Orthorhombic Ti4Zr4BiSb3 from first principles

Ti4Zr4BiSb3 was built from ScZrBi (I4/mmm; itself a constructed crystal) by replacing Sc by Ti, then replacing 75% of the Bi by Sb in an ordered pattern.

r2SCAN: meta-GGA DFT, gave the structure
HSEsol: hybrid DFT, relaxed for itself
PBEsol: plane-wave DFT, relaxed for itself
PET-OMat-S: machine-learned potential, relaxed for itself

Computing times, on virtual CPUs of a shared AMD EPYC server
Method | k-points | One run
r2SCAN | 6×6×6 | 3.2 min on 1 CPU
PBEsol | 6×6×6 | 95 s on 1 CPU
HSEsol | 6×6×6 | 84 s on 12 CPUs
PET-OMat-S | n/a | under 1 s on 1 CPU
PBEsol+DMFT (w2dynamics) | 6×6×6 | not given
One run is the wall time to compute the 12-atom cell from scratch, at fixed geometry with those k-points, plus any analysis of its bands, orbitals and charges, which differs between methods. DMFT's k-points and times are for primitive cells, which can have fewer atoms, and one run covers its bands and all the iterations of its loop.

HSEsol tends to make a metal's bands too wide and its moments too large, so a GGA is often nearer to measurement. HSEsol is HSE06's screened hybrid on PBEsol in place of PBE. The density of states is a broadened average over interpolated bands, and can be 20% or more from the value at the Fermi level itself.

The crystal is orthorhombic (Amm2). Its primitive cell in extended XYZ format, in Å:
12
Lattice="4.1079 4.1079 0 4.1078 -4.1078 0 -2.054 -2.054 -7.582" pbc="T T T"
Ti 2.054 2.054 -5.01
Ti 2.054 -2.054 -5.018
Ti 4.108 0 -2.571
Ti 0 0 -2.493
Zr 4.113 2.054 -0.021
Zr 4.102 -2.054 -0.021
Zr 6.162 0.006 -0.021
Zr 2.054 -0.005 -0.021
Sb 2.054 2.054 -2.242
Sb 2.054 -2.054 -2.25
Sb 4.108 0 -5.352
Bi 0 0 -5.306

Property | r2SCAN | HSEsol | PBEsol | PET-OMat-S
Formation energy (eV/atom) | −0.456 | n/a | −0.443 | −0.371
Volume per atom (Å³) | 21.32 | 20.47 | 20.60 | 21.64
Density of states within 0.4 eV of E_F (states/eV per atom) | 0.90 | 0.62 | 0.93 | n/a

It has no band gap in r2SCAN, and the states at the Fermi level are mainly Ti d and Zr d. It has none in HSEsol either. Dynamical mean-field theory (PBEsol+DMFT in w2dynamics; U = 3.7 eV and J = 0.57 eV on Ti d; a static U of 2 eV on Sb p) describes the paramagnet at 600 K. Such results depend on U and J, and some true Mott insulators stay metals. The paramagnet is a Fermi liquid. It has a mass enhancement of 1.2 and no large unscreened d moment.

At 0 K, PBEsol finds a vibration that is very soft or unstable.